Relaxed structures from a DFT study of an O vacancy near the interface of Al2O3 on Ge(001)

They can include metastable forms and reference structures, such as a clean host or a free molecule. Learned potentials proposed many of the starting structures, and made any amorphous part.

A periodic cell (Al52Ge96H4O89), relaxed in HSE06:
241
Lattice="11.3521 0 0 0 11.3521 0 0.9681 0.4424 29.8057" pbc="T T T"
O 8.577 8.759 0.114
Ge 4.405 4.29 0.365
Ge 5.027 10.568 0.45
Ge 2.082 1.992 0.459
Ge 7.468 1.433 0.69
Ge 10.608 4.909 0.723
Ge 1.093 6.571 0.756
Ge 7.508 7.475 0.856
Ge 9.907 9.742 0.871
Ge 3.358 0.355 1.873
Ge 5.967 2.989 1.862
Ge 0.328 3.063 1.889
Ge 3.103 5.771 1.893
Ge 0.273 8.499 2.047
Ge 5.872 8.822 1.999
Ge 8.879 5.884 2.116
Ge 8.791 0.093 2.186
Ge 1.774 10.151 3.201
Ge 7.349 4.43 3.344
Ge 4.48 7.274 3.31
Ge 10.305 1.59 3.367
Ge 1.79 4.345 3.426
Ge 4.651 1.641 3.468
Ge 10.227 7.262 3.614
Ge 7.36 10.037 3.551
Ge 3.099 8.708 4.742
Ge 0.375 0.16 4.758
Ge 8.812 3.002 4.762
Ge 5.944 5.874 4.759
Ge 5.993 0.174 4.892
Ge 3.175 2.978 4.881
Ge 0.346 5.771 4.854
Ge 8.796 8.671 4.967
Ge 10.228 4.389 6.233
Ge 4.571 4.454 6.241
Ge 1.717 7.272 6.228
Ge 4.531 10.083 6.221
Ge 10.269 10.137 6.243
Ge 1.745 1.549 6.265
Ge 7.43 1.597 6.263
Ge 7.354 7.222 6.285
Ge 3.149 0.127 7.675
Ge 8.848 0.181 7.679
Ge 0.286 2.975 7.653
Ge 5.984 3.018 7.657
Ge 8.812 5.804 7.659
Ge 3.143 5.858 7.654
Ge 0.285 8.671 7.657
Ge 5.944 8.68 7.66
Ge 4.566 1.571 9.083
Ge 10.245 1.586 9.112
Ge 1.708 4.418 9.067
Ge 7.411 4.399 9.09
Ge 10.21 7.242 9.091
Ge 4.542 7.267 9.084
Ge 1.71 10.077 9.07
Ge 7.39 10.095 9.072
Ge 6.008 0.181 10.52
Ge 11.679 0.158 10.486
Ge 3.089 2.953 10.492
Ge 8.804 2.98 10.523
Ge 5.988 5.847 10.453
Ge 11.648 5.829 10.516
Ge 3.097 8.658 10.486
Ge 8.782 8.663 10.511
Ge 4.55 4.414 11.802
Ge 10.25 4.365 11.931
Ge 7.349 7.233 11.944
Ge 4.507 10.1 11.853
Ge 10.232 10.124 11.863
Ge 1.684 1.542 11.996
Ge 7.432 1.575 11.998
Ge 1.687 7.285 11.957
Ge 3.15 5.784 13.243
Ge 5.927 3.06 13.283
Ge 8.829 5.796 13.309
Ge 5.857 8.685 13.285
Ge 11.614 8.774 13.345
Ge 11.539 2.883 13.446
Ge 3.138 11.445 13.381
Ge 8.948 11.518 13.389
Ge 1.767 4.335 14.65
Ge 7.349 10.107 14.579
Ge 4.642 1.518 14.705
Ge 7.454 4.33 14.744
Ge 4.453 7.218 14.728
Ge 10.184 7.316 14.692
Ge 1.642 10.152 14.908
Ge 10.127 1.611 15.126
Ge 6.461 0.531 15.941
Ge 11.753 5.911 15.89
Ge 6.239 6.059 15.944
Ge 8.522 8.572 16.017
Ge 3.071 2.792 16.085
Ge 2.757 8.348 16.162
Ge 7.971 2.495 16.342
Ge 0.553 0.416 16.552
O 7.426 7.239 16.654
O 1.488 7.068 16.893
O 1.745 1.89 17.076
H 11.027 5.236 17.074
O 6.431 3.238 17.314
H 5.939 11.474 17.299
O 9.059 9.443 17.405
O 3.551 9.11 17.475
O 3.54 3.555 17.623
O 5.692 5.874 17.66
O 8.742 2.375 18.032
O 11.657 10.955 18.053
O 6.426 9.141 18.17
Al 5.259 4.222 18.345
Al 6.487 7.333 18.501
Al 1.837 3.111 18.562
Al 1.008 6.78 18.684
Al 4.741 9.196 18.694
Al 7.105 2.496 18.928
O 1.666 5.111 18.915
O 5.804 1.373 19.033
O 11.424 3.068 19.016
Al 8.224 9.384 18.958
O 1.246 8.351 19.262
O 8.008 7.54 19.381
Al 11.631 9.782 19.389
O 10.793 6.228 19.543
Al 9.866 2.22 19.567
O 5.02 7.708 19.593
O 6.644 4.019 19.679
O 4.395 4.754 19.777
O 4.423 10.487 19.845
O 10.006 9.077 19.854
O 7.626 10.681 19.993
Al 11.299 4.547 20.143
Al 5.968 11.423 20.078
O 2.503 2.957 20.192
Al 9.573 7.381 20.171
O 8.111 1.969 20.334
Al 2.783 4.862 20.348
O 10.185 0.671 20.532
O 1.298 10.706 20.684
O 9.842 3.732 20.764
Al 3.056 10.491 21.015
Al 5.652 4.404 21.097
O 3.156 6.447 21.273
Al 4.674 7.508 21.336
Al 8.288 0.352 21.402
O 1.203 4.873 21.397
Al 11.513 0.417 21.641
O 5.796 6.096 21.617
Al 8.448 3.13 21.654
O 6.305 0.496 21.765
Al 2.627 2.308 21.838
O 9.003 6.956 21.837
O 3.543 9.023 21.906
O 3.44 0.636 21.957
O 4.561 3.281 21.988
O 6.353 8.403 22.125
O 0.876 1.868 22.293
Al 7.209 6.862 22.31
O 7.305 4.232 22.371
Al 1.851 6.217 22.368
O 8.759 1.656 22.598
O 8.364 10.345 22.73
Al 4.991 0.65 22.899
O 11.779 6.945 23.004
O 11.209 10.859 23.143
Al 10.041 7.019 23.284
Al 6.803 9.627 23.298
O 2.549 3.102 23.461
Al 3.874 9.194 23.648
Al 4.261 3.345 23.722
O 5.204 10.404 23.66
O 2.449 5.869 23.996
O 7.424 6.41 24.011
Al 9.698 10.26 23.977
Al 0.836 2.654 24.055
Al 7.025 4.58 24.146
O 4.424 7.661 24.14
O 4.854 1.761 24.242
O 9.914 8.496 24.19
Al 8.778 1.816 24.318
O 5.152 4.745 24.359
O 10.223 5.718 24.447
O 10.19 2.86 24.47
Al 1.011 10.893 24.534
O 7.302 2.763 24.609
Al 12.081 5.892 24.634
O 2.595 10.04 24.573
Al 4.037 6.131 24.808
O 1.259 1.202 25.038
O 7.059 8.992 24.965
O 8.975 11.549 25.014
O 12.127 4.177 25.138
Al 9.822 4.34 25.482
Al 7.498 7.292 25.636
O 11.212 10.057 25.58
O 8.021 4.701 25.773
Al 10.698 8.26 25.928
Al 5.165 1.4 25.996
O 12.05 7.025 25.996
O 6.555 11.653 26.207
Al 3.209 10.141 26.339
O 3.684 0.567 26.386
Al 7.222 3.211 26.387
O 9.075 7.604 26.425
Al 6.437 9.883 26.409
O 3.701 5.891 26.539
O 2.718 3.093 26.606
Al 2.099 1.432 26.729
O 5.565 2.921 26.785
Al 8.373 11.654 26.761
O 8.457 2.125 26.945
Al 0.881 3.819 26.917
O 2.735 8.501 26.902
O 4.829 9.612 26.961
O 10.415 4.018 27.098
Al 2.119 6.836 27.195
O 1.685 10.961 27.207
O 7.945 9.955 27.398
Al 11.258 10.565 27.432
O 11.926 2.152 27.477
Al 3.449 4.369 27.503
O 9.981 11.74 27.564
O 10.725 8.895 27.654
Al 10.127 2.252 27.776
O 1.751 5.098 27.785
Al 8.997 8.611 27.952
Al 6.457 6.871 28.126
Al 3.889 8.592 28.371
O 6.231 5.209 28.747
O 2.556 7.3 28.908
H 5.531 10.5 28.919
O 2.628 1.352 28.963
O 8.051 7.445 28.975
O 5.263 7.76 28.984
Al 2.146 11.033 28.97
H 10.981 5.065 29.162
O 3.945 3.808 29.294
O 11.781 10.809 29.293
O 9.612 2.57 29.442
O 3.283 9.884 29.415
O 7.303 0.754 29.696

A periodic cell (Al104Ge192H8O179, charge +2), relaxed in HSE06:
483
Lattice="11.3521 11.3521 0 -11.3521 11.3521 0 0.9681 0.4424 29.8057" pbc="T T T"
O 8.535 8.746 0.062
O -2.806 8.847 0.146
Ge 5.029 10.559 0.435
Ge -6.313 10.55 0.46
Ge -9.28 13.288 0.503
Ge 2.057 13.305 0.479
Ge -6.951 15.582 0.456
Ge 4.338 15.461 0.556
Ge -0.713 4.883 0.745
Ge -3.881 12.77 0.703
Ge 7.483 12.766 0.672
Ge -0.733 16.241 0.705
Ge 1.125 17.899 0.739
Ge 1.108 6.561 0.818
Ge -3.877 18.802 0.815
Ge -1.46 21.056 0.846
Ge -1.421 9.786 0.918
Ge -3.72 7.534 1.005
Ge 0.335 3.035 1.927
Ge -8.002 11.646 1.897
Ge 3.35 11.66 1.885
Ge -5.371 14.303 1.914
Ge 0.313 14.401 1.908
Ge 3.105 5.748 1.954
Ge -5.481 8.818 2.048
Ge 5.857 8.805 1.99
Ge 5.993 14.241 1.967
Ge 3.077 17.086 1.974
Ge 0.279 19.823 2.027
Ge 0.282 8.495 2.084
Ge -2.483 17.207 2.078
Ge -2.413 5.839 2.178
Ge 8.8 11.419 2.171
Ge -2.559 11.462 2.228
Ge -9.587 10.116 3.215
Ge 1.78 10.135 3.239
Ge 4.488 7.265 3.335
Ge -1.049 1.557 3.377
Ge -4.006 4.418 3.379
Ge -6.865 7.248 3.352
Ge -1.041 12.94 3.409
Ge -3.995 15.771 3.356
Ge 1.787 4.319 3.467
Ge 7.356 10.02 3.538
Ge 4.629 12.923 3.52
Ge -6.712 12.955 3.486
Ge 1.756 15.662 3.474
Ge -3.98 10.038 3.59
Ge -1.138 18.591 3.588
Ge -1.101 7.257 3.668
Ge -2.535 2.977 4.781
Ge -5.4 5.856 4.804
Ge -8.262 8.687 4.768
Ge 3.105 8.689 4.778
Ge -10.976 11.487 4.777
Ge 0.381 11.5 4.793
Ge -2.54 14.353 4.791
Ge -5.395 17.215 4.779
Ge 0.36 5.754 4.901
Ge -5.367 11.513 4.929
Ge 5.996 11.48 4.927
Ge -8.172 14.306 4.909
Ge 3.171 14.307 4.913
Ge 0.32 17.115 4.872
Ge -2.555 8.66 5.002
Ge -2.555 20.009 4.954
Ge -6.827 10.063 6.244
Ge 1.707 18.602 6.242
Ge -1.086 21.462 6.249
Ge -1.124 4.368 6.255
Ge -3.994 7.212 6.318
Ge 1.73 7.255 6.263
Ge -1.079 10.124 6.271
Ge 4.535 10.056 6.259
Ge -9.605 12.879 6.281
Ge -3.919 12.938 6.282
Ge 1.747 12.888 6.299
Ge 7.431 12.925 6.276
Ge -1.128 15.733 6.263
Ge -6.771 15.787 6.255
Ge 4.57 15.782 6.267
Ge -3.985 18.567 6.295
Ge 0.292 2.957 7.674
Ge -2.536 5.786 7.686
Ge 3.159 5.836 7.681
Ge -5.413 8.666 7.69
Ge 0.291 8.657 7.686
Ge 5.954 8.657 7.689
Ge -8.205 11.462 7.702
Ge -2.504 11.522 7.704
Ge 3.155 11.465 7.707
Ge 8.852 11.511 7.694
Ge 0.288 14.323 7.681
Ge 5.988 14.348 7.68
Ge -5.364 14.357 7.683
Ge -2.537 17.151 7.686
Ge 3.139 17.193 7.674
Ge 0.284 20.006 7.676
Ge -1.104 1.568 9.127
Ge -3.94 4.383 9.11
Ge 1.715 4.402 9.082
Ge -1.139 7.23 9.109
Ge 4.553 7.248 9.11
Ge -6.818 7.253 9.105
Ge -3.964 10.085 9.091
Ge 1.711 10.067 9.095
Ge 7.396 10.083 9.091
Ge -6.783 12.908 9.1
Ge -1.106 12.932 9.132
Ge 4.572 12.911 9.107
Ge -3.936 15.742 9.108
Ge 1.711 15.762 9.091
Ge -1.137 18.584 9.114
Ge 1.704 21.413 9.089
Ge 3.098 2.941 10.512
Ge 0.304 5.818 10.531
Ge 5.998 5.83 10.481
Ge 3.103 8.646 10.506
Ge -2.571 8.652 10.53
Ge 8.787 8.654 10.536
Ge -5.344 11.52 10.546
Ge 0.326 11.507 10.508
Ge 6.016 11.521 10.544
Ge 11.676 11.494 10.51
Ge -2.544 14.327 10.547
Ge 3.099 14.302 10.516
Ge 8.811 14.318 10.543
Ge 0.304 17.176 10.545
Ge 5.984 17.185 10.473
Ge 3.091 19.999 10.512
Ge 4.565 4.394 11.82
Ge 4.558 15.755 11.83
Ge -1.091 4.355 11.942
Ge -6.847 10.088 11.873
Ge -1.129 10.122 11.873
Ge 4.514 10.09 11.867
Ge 10.226 10.116 11.889
Ge 1.692 1.527 12.006
Ge -4.008 7.224 11.959
Ge 7.358 7.225 11.966
Ge 1.693 7.271 11.968
Ge -3.916 12.916 12.017
Ge 1.691 12.893 12.008
Ge 7.44 12.916 12.019
Ge -1.092 15.71 11.95
Ge 1.69 18.629 11.991
Ge 3.165 5.769 13.247
Ge -2.519 5.786 13.316
Ge -5.499 8.674 13.308
Ge 5.859 8.674 13.302
Ge 0.262 8.776 13.34
Ge -5.419 14.397 13.313
Ge 5.941 14.407 13.311
Ge -2.511 17.14 13.332
Ge 3.165 17.131 13.272
Ge -8.215 11.433 13.406
Ge 3.143 11.441 13.39
Ge -2.407 11.51 13.416
Ge 8.946 11.509 13.424
Ge 0.256 20.127 13.375
Ge 0.206 2.879 13.457
Ge 0.201 14.239 13.469
Ge 1.795 4.317 14.649
Ge -4.017 10.107 14.597
Ge 7.333 10.105 14.603
Ge 4.46 7.206 14.731
Ge -1.175 7.325 14.673
Ge -6.707 12.854 14.73
Ge 4.645 12.864 14.716
Ge 1.774 15.691 14.671
Ge -1.17 18.663 14.717
Ge -3.886 15.675 14.767
Ge 7.468 15.683 14.776
Ge 4.468 18.561 14.763
Ge 1.643 10.151 14.894
Ge 1.635 21.507 14.929
Ge -1.226 12.973 15.139
Ge 10.125 12.983 15.134
Ge 0.403 5.903 15.818
Ge 0.41 17.267 15.91
Ge 6.232 6.041 15.961
Ge -5.08 6.068 15.983
Ge -2.809 8.593 16.019
Ge 8.513 8.57 16.031
Ge -4.901 11.865 15.985
Ge 6.439 11.866 15.977
Ge 2.77 8.359 16.136
Ge -8.264 14.138 16.115
Ge 3.088 14.152 16.093
Ge 2.771 19.713 16.173
Ge -3.406 13.837 16.378
Ge 7.943 13.827 16.374
Ge 0.557 0.442 16.573
Ge 0.575 11.77 16.552
O -3.898 7.263 16.67
O 7.393 7.253 16.677
O 1.488 7.074 16.811
O 1.502 18.427 16.908
H -0.311 5.228 17.007
O 1.75 1.907 17.104
O 1.77 13.237 17.077
H -0.311 16.587 17.093
O 9.056 9.442 17.415
O -2.258 9.507 17.368
H -5.426 11.479 17.353
H 5.922 11.5 17.355
O -4.949 14.529 17.366
O 6.378 14.495 17.376
O -7.783 9.138 17.477
O 3.562 9.123 17.454
O 3.546 14.913 17.64
O 3.569 3.532 17.657
O 5.7 5.846 17.679
O 5.789 17.207 17.711
O 0.38 10.968 18.065
O -2.616 13.727 18.054
O 8.7 13.673 18.058
O 0.293 22.342 18.077
O -4.88 9.169 18.188
O 6.432 9.163 18.215
Al -6.118 15.568 18.388
Al 5.276 15.577 18.374
Al 6.493 7.333 18.489
Al -4.761 7.365 18.527
Al 1.832 3.158 18.576
Al 0.976 6.743 18.562
Al 1.861 14.447 18.557
Al -6.57 9.199 18.675
Al 4.731 9.189 18.692
Al 1.035 18.155 18.692
O 1.693 5.097 18.813
O 1.662 16.469 18.933
O 0.049 3.067 18.996
Al -3.018 9.389 18.964
Al 8.223 9.385 18.966
Al -4.265 13.832 18.971
Al 7.043 13.755 18.971
O 0.092 14.426 18.987
O 1.262 8.29 19.209
O 5.766 12.63 19.211
O -5.56 12.729 19.223
O -0.621 6.199 19.305
O 1.271 19.727 19.272
O -3.232 7.596 19.387
Al 0.339 9.752 19.357
O -3.341 18.894 19.386
Al 0.299 21.152 19.393
Al -1.457 13.604 19.534
Al 9.848 13.582 19.541
O -0.536 17.6 19.534
O -6.304 7.704 19.567
O 5.005 7.678 19.56
O 6.628 15.296 19.74
O -4.715 15.374 19.703
O 4.366 4.763 19.836
O -1.303 9.165 19.809
O 4.397 16.128 19.789
O -1.326 20.446 19.848
O 4.423 10.404 19.921
O -6.899 10.456 19.871
Al -0.173 4.585 20.031
O -3.657 10.703 19.996
O 7.676 10.662 20.054
Al -0.023 15.915 20.111
Al -1.757 18.75 20.145
O 2.475 3.032 20.236
Al 5.99 11.303 20.217
Al -5.337 11.352 20.155
O 2.5 14.306 20.2
Al 2.707 4.928 20.34
Al -1.58 7.437 20.278
O 8.092 13.238 20.346
O -3.21 13.307 20.342
Al 2.781 16.212 20.351
O -1.105 12.041 20.527
O 10.236 12.051 20.56
O -1.608 3.746 20.68
O 1.329 10.649 20.698
O -1.487 15.093 20.731
O 1.327 22.093 20.685
Al -8.275 10.519 21.02
Al 3.068 10.436 21.08
Al -5.702 15.779 21.113
Al 5.628 15.779 21.125
O 3.002 6.527 21.173
O 3.103 17.842 21.23
O 1.036 5.003 21.274
Al 4.573 7.468 21.276
Al -2.82 11.699 21.299
Al 4.61 18.902 21.282
Al 8.518 11.685 21.358
O 1.199 16.215 21.412
Al 0.217 11.723 21.643
Al -2.868 14.489 21.635
Al 8.362 14.497 21.592
O 5.756 6.126 21.652
O -0.184 7.421 21.675
Al 11.59 11.816 21.657
O 5.702 17.487 21.657
O -2.554 6.908 21.778
Al 2.636 13.664 21.849
O -2.338 18.342 21.799
Al 2.695 2.39 21.862
Al 1.396 6.644 21.909
O -7.832 9.047 21.933
O -5.094 11.555 21.935
O 3.53 8.959 21.987
O 6.223 11.497 21.988
O -7.915 12.035 21.97
O 3.403 11.957 22.011
O 4.5 14.661 21.994
O -5.092 8.514 22.075
O 6.336 8.478 22.089
O -6.705 14.627 22.06
Al -4.249 6.97 22.248
Al 7.199 6.958 22.233
O 0.945 1.914 22.332
O 0.887 13.186 22.305
Al 1.828 17.585 22.349
O -3.992 15.602 22.352
O 7.228 15.586 22.36
O -2.884 10.362 22.621
O -2.545 13.004 22.571
O 8.764 13.056 22.575
O 8.475 10.369 22.681
Al -1.273 7.044 22.986
Al -4.628 9.938 23.014
Al 4.861 11.884 23.048
Al -6.444 12.037 22.994
O 0.425 18.327 23.01
Al 6.754 9.853 23.105
O -0.131 10.796 23.15
O 11.229 10.895 23.142
Al -1.319 18.367 23.253
O 2.593 3.281 23.452
O 2.535 14.426 23.499
O 1.537 6.809 23.595
Al 3.825 9.02 23.749
Al -7.495 9.194 23.676
Al 4.247 14.704 23.728
O 5.081 10.321 23.849
O -6.238 10.455 23.802
Al -7.032 14.829 23.785
Al -1.673 10.251 23.94
O -3.833 17.808 23.914
Al 0.905 2.723 24.042
O -3.95 6.506 23.963
Al 9.715 10.274 23.989
O 2.44 17.213 23.978
O -1.671 8.382 24.13
Al 0.828 13.965 24.058
Al -4.205 15.936 24.111
Al 7.008 15.999 24.116
O 4.409 19.033 24.211
O -1.485 19.825 24.212
O -1.03 5.813 24.284
O 4.404 7.537 24.337
O 4.833 13.126 24.278
O -6.557 13.191 24.306
Al -2.551 13.151 24.285
Al 8.813 13.229 24.284
O -1.123 2.95 24.441
O 5.148 16.113 24.356
O -1.12 17.063 24.421
O -1.125 14.17 24.468
O -6.016 16.138 24.496
Al 1.003 22.287 24.538
O -8.798 10.046 24.582
O 2.551 9.959 24.627
Al 0.995 10.816 24.561
O -4.028 14.083 24.573
O 7.319 14.166 24.579
Al 0.724 17.247 24.622
Al 0.731 5.918 24.75
O 7.115 9.135 24.839
O -4.222 9.206 24.789
Al 4.018 17.483 24.792
O 1.287 1.252 25.029
Al -3.222 7.771 24.953
O -2.378 11.53 24.998
O 8.982 11.609 24.992
O 1.233 12.491 25.046
O 0.752 15.527 25.15
O 0.907 4.241 25.154
Al -1.54 4.416 25.419
Al 4.912 6.33 25.427
Al 7.667 7.496 25.354
Al -1.461 15.667 25.466
O -0.201 9.922 25.558
O -0.185 21.434 25.551
O -3.321 4.762 25.729
O -3.253 16.014 25.718
Al -0.662 19.612 25.929
Al -6.234 12.817 26.041
Al 5.123 12.811 26.037
O 0.687 18.367 26.005
Al -0.598 8.208 26.109
O 0.652 6.933 26.203
Al -4.96 9.988 26.248
O -4.815 11.74 26.2
O 6.541 11.749 26.202
Al 6.408 9.983 26.279
Al -8.16 10.143 26.313
Al 3.225 10.107 26.344
Al -4.11 14.558 26.336
Al 7.231 14.596 26.33
O 6.349 6.889 26.43
O -7.67 11.909 26.439
O 3.674 11.903 26.417
O -2.321 18.989 26.439
O -2.346 7.677 26.465
O 3.734 17.23 26.539
O 2.751 3.068 26.63
O 2.717 14.415 26.597
O 3.792 5.836 26.704
Al -3 11.675 26.744
Al 8.365 11.7 26.73
Al -9.268 12.787 26.738
Al 2.079 12.756 26.719
O -6.514 9.555 26.841
O -5.771 14.33 26.817
O 5.561 14.36 26.782
Al 0.908 3.843 26.935
O 2.765 8.458 26.942
O 4.86 9.598 26.936
O -2.888 13.48 26.94
O 8.467 13.53 26.912
Al 0.887 15.154 26.923
O 2.699 19.857 26.9
O -0.914 4.089 27.03
O -0.925 15.361 27.111
O 1.66 10.92 27.203
Al 2.132 18.167 27.191
O 1.65 22.326 27.18
Al 2.193 6.777 27.29
O -3.487 9.955 27.34
O 7.907 9.978 27.318
Al -0.124 21.94 27.415
O 0.553 2.181 27.463
Al -0.105 10.574 27.484
O 0.561 13.476 27.463
Al 3.471 15.689 27.484
Al 3.51 4.284 27.582
O -1.401 11.713 27.562
O 9.956 11.769 27.563
O -0.646 20.267 27.633
O -0.657 8.91 27.752
Al -1.235 13.607 27.779
Al 10.113 13.649 27.752
O 1.777 16.431 27.776
O 1.81 5.05 27.862
Al 8.972 8.676 27.948
Al -2.4 8.723 28.022
Al 6.406 6.816 28.247
Al 3.881 19.952 28.304
Al 3.89 8.604 28.412
Al -4.797 6.789 28.83
O -5.123 16.535 28.844
O -6.022 7.862 28.883
H -5.782 10.465 28.926
H 5.552 10.502 28.893
Al -9.226 11.023 28.947
O 2.608 12.706 28.95
O 2.665 18.598 28.898
O -3.357 18.817 28.9
O 2.567 7.314 28.975
O 5.261 7.785 29.029
Al 2.144 11.037 28.968
O -8.773 12.699 28.978
O 6.326 16.489 29.041
O -3.215 7.455 29.057
H -0.346 16.376 29.143
H -0.365 5.07 29.189
O -8.054 9.89 29.339
O 0.427 10.835 29.311
O 3.957 15.117 29.304
O 0.411 22.139 29.272
O 3.979 3.732 29.355
O 3.295 9.912 29.419
O -1.741 13.9 29.446
O 9.573 13.972 29.41
O -4.035 12.08 29.704
O 7.296 12.111 29.677
